Relaxed surfaces of WNiPd (Pmmn)

Miller indices refer to the conventional cell with roughly a = 2.7 Å, b = 8.0 Å, c = 7.5 Å. A slab's termination, or an adsorbate's site, needn't be the most stable one. Unless it was free, the lattice is the bulk crystal's, which may come from another functional.

A (102) slab (20 Ni, 20 Pd and 20 W atoms), relaxed in r2SCAN:
60
Lattice="7.9844 0 0 0 9.2437 0 0 0 23.6813" pbc="T T F"
Pd 0.639 1.862 7.337
Pd 3.353 1.862 7.337
Pd 4.622 8.645 7.415
Pd 7.354 8.645 7.415
W 5.988 1.981 7.53
Ni 4.671 4.196 7.492
Ni 7.305 4.196 7.492
W 1.996 4.255 7.48
W 5.988 6.3 7.62
Ni 0.65 6.375 7.562
Ni 3.342 6.375 7.562
W 1.996 8.61 7.674
W 1.996 5.794 9.547
W 1.996 0.982 9.639
Pd 4.645 1.014 9.648
Pd 7.331 1.014 9.648
Pd 0.662 3.421 9.608
Pd 3.331 3.421 9.608
W 5.988 3.491 9.556
Ni 4.676 5.752 9.657
Ni 7.301 5.752 9.657
W 5.988 7.916 9.652
Ni 0.657 7.964 9.705
Ni 3.335 7.964 9.705
Pd 0.647 5.038 11.806
Pd 3.345 5.038 11.806
W 5.988 5.1 11.798
Ni 4.667 7.343 11.811
Ni 7.31 7.343 11.811
W 1.996 7.413 11.788
W 5.988 0.24 11.893
Ni 0.675 0.31 11.87
Ni 3.318 0.31 11.87
W 1.996 2.553 11.883
Pd 4.64 2.615 11.875
Pd 7.337 2.615 11.875
Ni 0.683 1.901 14.024
Ni 3.309 1.901 14.024
Pd 0.653 6.638 14.033
Pd 3.339 6.638 14.033
W 5.988 6.67 14.042
Ni 4.649 8.932 13.976
Ni 7.328 8.932 13.976
W 1.996 8.98 14.029
W 5.988 1.859 14.134
W 1.996 4.162 14.125
Pd 4.654 4.231 14.073
Pd 7.323 4.231 14.073
W 5.988 8.286 16.007
Ni 4.643 1.278 16.119
Ni 7.334 1.278 16.119
W 1.996 1.353 16.061
W 5.988 3.398 16.201
Ni 0.679 3.457 16.19
Ni 3.313 3.457 16.19
W 1.996 5.672 16.152
Pd 4.632 5.79 16.344
Pd 7.345 5.79 16.344
Pd 0.63 8.251 16.266
Pd 3.362 8.251 16.266

A (010) slab (8 Ni, 8 Pd and 8 W atoms), relaxed in r2SCAN:
24
Lattice="2.7119 0 0 0 7.4852 0 0 0 29.4018" pbc="T T F"
Pd 2.034 2.796 7.374
Ni 2.034 6.559 7.538
W 0.678 0.802 8.741
W 0.678 4.804 8.706
Pd 2.034 2.74 10.061
Ni 2.034 6.615 10.106
Ni 0.678 0.884 11.374
Pd 0.678 4.736 11.353
W 2.034 2.68 12.702
W 2.034 6.684 12.705
Ni 0.678 0.878 14.036
Pd 0.678 4.74 14.044
Pd 2.034 2.745 15.358
Ni 2.034 6.607 15.366
W 0.678 0.802 16.696
W 0.678 4.806 16.7
Pd 2.034 2.749 18.048
Ni 2.034 6.601 18.028
Ni 0.678 0.87 19.296
Pd 0.678 4.745 19.341
W 2.034 2.681 20.696
W 2.034 6.684 20.661
Ni 0.678 0.926 21.864
Pd 0.678 4.689 22.027

A (001) slab (8 Ni, 8 Pd and 8 W atoms), relaxed in r2SCAN:
24
Lattice="2.7119 0 0 0 7.9844 0 0 0 27.7103" pbc="T T F"
Pd 0.678 0.558 7.312
Pd 0.678 3.434 7.312
W 0.678 5.988 7.665
W 2.034 1.996 9.239
Ni 2.034 4.58 9.279
Ni 2.034 7.396 9.279
W 0.678 5.988 10.911
Ni 0.678 0.701 10.995
Ni 0.678 3.291 10.995
W 2.034 1.996 12.802
Pd 2.034 4.641 12.849
Pd 2.034 7.335 12.849
Pd 0.678 0.649 14.861
Pd 0.678 3.343 14.861
W 0.678 5.988 14.908
Ni 2.034 4.693 16.716
Ni 2.034 7.283 16.716
W 2.034 1.996 16.8
Ni 0.678 0.588 18.431
Ni 0.678 3.404 18.431
W 0.678 5.988 18.471
W 2.034 1.996 20.045
Pd 2.034 4.55 20.399
Pd 2.034 7.426 20.399

A (032) slab (20 Ni, 20 Pd and 20 W atoms), relaxed in r2SCAN with the first 24 atoms held:
60
Lattice="2.7119 0 0 0 27.5547 0 0 0 25.6539" pbc="T T F"
Ni 0.678 2.643 11.708
Pd 2.034 4.927 11.715
Ni 0.678 11.827 11.709
W 2.034 14.07 11.67
W 0.678 20.951 11.665
Pd 2.034 23.311 11.695
W 2.034 0.504 11.82
W 0.678 7.385 11.815
Ni 2.034 9.627 11.776
Pd 0.678 16.527 11.77
Ni 2.034 18.812 11.777
Pd 0.678 25.698 11.789
W 2.034 3.342 13.839
W 0.678 10.224 13.834
Ni 0.678 1.1 13.878
Pd 0.678 5.8 13.939
Ni 2.034 8.084 13.946
Pd 2.034 12.584 13.864
Ni 0.678 19.47 13.877
Pd 2.034 21.755 13.884
Ni 2.034 26.455 13.945
Pd 0.678 14.971 13.958
W 2.034 17.331 13.989
W 0.678 24.212 13.984
Pd 2.034 26.419 7.267
Ni 0.678 24.066 7.435
Ni 2.034 3.412 7.532
Pd 0.678 19.557 7.472
W 0.678 1.29 7.624
W 2.034 21.899 7.66
W 2.034 24.762 9.443
W 0.678 4.071 9.522
Pd 2.034 6.475 9.519
Pd 2.034 15.702 9.468
Pd 0.678 8.91 9.588
Ni 0.678 13.391 9.636
Ni 2.034 20.308 9.609
Ni 0.678 22.51 9.629
Pd 0.678 27.175 9.571
Ni 2.034 1.904 9.702
W 0.678 18.106 9.678
W 2.034 11.23 9.761
W 0.678 27.052 15.893
Ni 0.678 8.823 15.951
Ni 2.034 15.772 16.025
Ni 0.678 17.974 16.045
W 2.034 20.176 15.975
Ni 2.034 24.891 16.018
Pd 2.034 1.818 16.066
Pd 0.678 4.252 16.135
W 2.034 6.656 16.132
Pd 2.034 11.107 16.083
W 0.678 13.52 16.211
Pd 0.678 22.58 16.186
W 2.034 9.437 18.03
W 0.678 16.383 17.994
Ni 0.678 7.315 18.121
Ni 2.034 14.216 18.219
Pd 2.034 18.725 18.181
Pd 0.678 11.863 18.387

A (011) slab (8 Ni, 8 Pd and 8 W atoms), relaxed in r2SCAN:
24
Lattice="2.7119 0 0 0 10.9444 0 0 0 25.0963" pbc="T T F"
Pd 0.678 9.551 7.433
W 2.034 0.84 8.124
Ni 0.678 3.018 8.205
Pd 2.034 5.326 8.474
W 0.678 7.652 9.231
Ni 2.034 9.816 9.702
Ni 0.678 1.019 10.176
W 2.034 3.264 10.316
Pd 0.678 5.638 10.871
Ni 2.034 7.898 11.433
W 0.678 10.026 11.878
Pd 2.034 1.404 12.356
Pd 0.678 3.716 12.74
W 2.034 6.038 13.219
Ni 0.678 8.166 13.663
Pd 2.034 10.426 14.225
W 0.678 1.855 14.781
Ni 2.034 4.1 14.92
Ni 0.678 6.248 15.394
W 2.034 8.411 15.865
Pd 0.678 10.738 16.623
Ni 2.034 2.102 16.891
W 0.678 4.279 16.972
Pd 2.034 6.513 17.663

A (021) slab (12 Ni, 12 Pd and 12 W atoms), relaxed in r2SCAN with the first 14 atoms held:
36
Lattice="2.7119 0 0 0 16.9666 0 0 0 24.9599" pbc="T T F"
Ni 0.678 11.449 10.545
Ni 2.034 9.275 10.893
W 0.678 7.056 11.218
Pd 2.034 4.606 11.433
Ni 0.678 2.34 11.718
W 2.034 0.232 12.103
Pd 0.678 14.854 12.374
Pd 2.034 12.474 12.586
W 0.678 10.13 12.857
Ni 2.034 8.022 13.242
Pd 0.678 5.756 13.527
W 2.034 3.306 13.742
Ni 0.678 1.087 14.067
Ni 2.034 15.88 14.415
Ni 2.034 2.62 7.449
W 0.678 0.526 7.845
Pd 2.034 15.048 7.786
Ni 0.678 12.745 8.234
W 2.034 10.618 8.689
Pd 0.678 8.293 8.813
Pd 2.034 5.865 9.057
W 0.678 3.48 9.362
Ni 2.034 1.365 9.831
Pd 0.678 16.057 9.984
W 2.034 13.658 10.163
W 0.678 13.671 14.797
Pd 2.034 11.272 14.976
Ni 0.678 8.997 15.128
W 2.034 6.882 15.598
Pd 0.678 4.497 15.903
Pd 2.034 2.069 16.147
W 0.678 16.711 16.271
Ni 2.034 14.584 16.726
W 2.034 9.836 17.114
Pd 0.678 12.281 17.173
Ni 0.678 7.742 17.511

A (031) slab (20 Ni, 20 Pd and 20 W atoms), relaxed in r2SCAN:
60
Lattice="2.7119 0 0 0 23.833 0 0 0 27.9457" pbc="T T F"
Ni 0.678 18.841 7.519
Ni 2.034 8.617 8.064
W 2.034 16.844 8.306
Pd 0.678 14.515 8.598
Pd 0.678 22.272 8.649
W 0.678 6.619 8.828
Pd 2.034 4.194 9.121
Pd 2.034 12.071 9.152
W 2.034 19.953 9.292
W 0.678 9.735 9.841
Ni 0.678 1.964 9.913
Ni 0.678 17.844 10.096
Ni 2.034 15.714 10.577
W 2.034 23.755 10.573
Ni 2.034 7.735 10.663
W 0.678 13.561 11.076
Pd 0.678 5.502 11.152
Pd 0.678 21.483 11.214
W 2.034 3.151 11.68
Pd 2.034 11.168 11.7
Pd 2.034 19.191 11.847
Ni 0.678 1.029 12.422
Ni 0.678 8.99 12.38
W 0.678 16.871 12.445
Ni 2.034 14.817 13.015
W 2.034 6.935 13.083
Ni 2.034 22.788 13.055
Pd 0.678 12.622 13.58
Pd 0.678 4.671 13.701
W 0.678 20.66 13.753
Pd 2.034 2.381 14.245
W 2.034 10.225 14.192
Pd 2.034 18.263 14.366
W 0.678 0.118 14.862
Ni 0.678 8.097 14.89
Ni 0.678 16.069 14.93
Ni 2.034 6.024 15.524
W 2.034 14.014 15.501
Ni 2.034 21.895 15.566
Pd 0.678 11.695 16.099
Pd 0.678 19.717 16.246
W 0.678 3.901 16.266
Pd 2.034 9.402 16.731
Pd 2.034 1.551 16.794
W 2.034 17.325 16.87
Ni 0.678 23.151 17.282
W 0.678 7.131 17.372
Ni 0.678 15.171 17.369
Ni 2.034 13.042 17.85
Ni 2.034 5.089 18.033
W 2.034 21.151 18.104
W 0.678 10.932 18.654
Pd 0.678 2.859 18.825
Pd 0.678 18.815 18.794
W 2.034 0.433 19.118
Pd 2.034 8.613 19.296
Pd 2.034 16.371 19.348
W 0.678 14.042 19.64
Ni 0.678 22.269 19.882
Ni 2.034 12.045 20.427

A (012) slab (16 Ni, 16 Pd and 16 W atoms), relaxed in r2SCAN:
48
Lattice="2.7119 0 0 0 17.6361 0 0 0 30.4276" pbc="T T F"
Pd 0.678 17.371 7.417
W 2.034 1.69 8.639
W 0.678 15.013 9.256
Ni 0.678 3.642 9.526
Ni 2.034 17.095 9.581
Pd 0.678 12.335 9.675
Pd 2.034 5.657 10.53
Ni 0.678 1.175 10.675
Pd 0.678 9.715 10.743
Ni 2.034 14.007 11.098
W 2.034 3.119 11.593
W 0.678 16.117 11.567
W 0.678 7.523 12
W 2.034 11.717 12.022
Pd 2.034 0.577 12.796
Pd 0.678 5.101 12.915
Ni 2.034 9.414 13.083
Ni 0.678 13.633 13.109
Pd 0.678 2.635 14.002
Pd 2.034 15.745 13.996
Ni 2.034 7.042 14.146
Ni 0.678 11.335 14.169
W 0.678 0.245 15.19
W 2.034 4.647 15.241
W 0.678 8.936 15.187
W 2.034 13.338 15.238
Ni 2.034 2.248 16.258
Ni 0.678 6.542 16.282
Pd 2.034 10.948 16.426
Pd 0.678 15.474 16.432
Ni 0.678 4.169 17.345
Ni 2.034 17.587 17.318
Pd 2.034 8.482 17.513
Pd 0.678 13.007 17.631
W 0.678 1.866 18.406
W 2.034 6.06 18.428
W 0.678 10.465 18.835
W 2.034 15.102 18.861
Ni 0.678 17.213 19.33
Pd 2.034 3.869 19.685
Ni 2.034 12.409 19.753
Pd 0.678 7.927 19.897
Pd 2.034 1.248 20.753
Ni 0.678 14.124 20.847
Ni 2.034 9.941 20.901
W 2.034 16.207 21.172
W 0.678 11.893 21.788
Pd 2.034 13.848 23.01

A (013) slab (20 Ni, 20 Pd and 20 W atoms), relaxed in r2SCAN with the first 32 atoms held:
60
Lattice="2.7119 0 0 0 25.0955 0 0 0 29.8912" pbc="T T F"
Ni 2.034 16.578 11.925
W 2.034 2.705 12.147
Pd 0.678 9.659 12.133
Ni 0.678 20.912 12.409
Ni 2.034 14.037 12.72
Pd 2.034 0.194 12.995
W 0.678 7.148 12.981
Ni 0.678 18.371 13.203
W 2.034 11.52 13.585
Pd 0.678 4.601 13.714
Pd 2.034 22.727 13.796
W 0.678 15.808 13.925
Ni 2.034 8.958 14.307
Pd 0.678 2.038 14.515
W 2.034 20.18 14.529
Ni 0.678 13.291 14.79
Ni 2.034 6.416 15.101
Pd 2.034 17.669 15.377
W 0.678 24.623 15.363
Ni 0.678 10.75 15.584
W 2.034 3.899 15.967
Pd 0.678 22.076 16.095
Pd 2.034 15.106 16.178
W 0.678 8.187 16.306
Ni 2.034 1.337 16.688
W 2.034 12.559 16.91
Pd 0.678 19.513 16.896
Ni 0.678 5.67 17.172
Ni 2.034 23.891 17.483
W 0.678 17.002 17.744
Pd 2.034 10.048 17.758
Ni 0.678 3.129 17.966
Pd 0.678 0.127 7.421
W 0.678 22.649 8.845
Pd 0.678 19.896 8.891
W 2.034 1.86 8.956
Ni 2.034 24.623 9.517
Pd 0.678 17.144 9.683
Ni 0.678 3.578 10.196
Ni 2.034 21.386 10.48
W 0.678 14.803 10.733
Ni 0.678 0.983 10.902
W 2.034 19.034 11.147
Pd 0.678 12.304 11.26
Pd 2.034 5.429 11.401
W 0.678 23.39 11.363
Pd 0.678 14.278 18.49
W 2.034 21.412 18.528
Pd 2.034 7.404 18.631
W 0.678 0.673 18.744
Ni 2.034 18.724 18.989
W 2.034 4.904 19.158
Ni 0.678 23.417 19.411
Ni 2.034 16.129 19.695
Pd 2.034 2.563 20.208
Ni 0.678 20.18 20.375
W 0.678 17.847 20.935
W 2.034 22.154 21.046
Pd 2.034 24.907 21
Pd 2.034 19.58 22.47
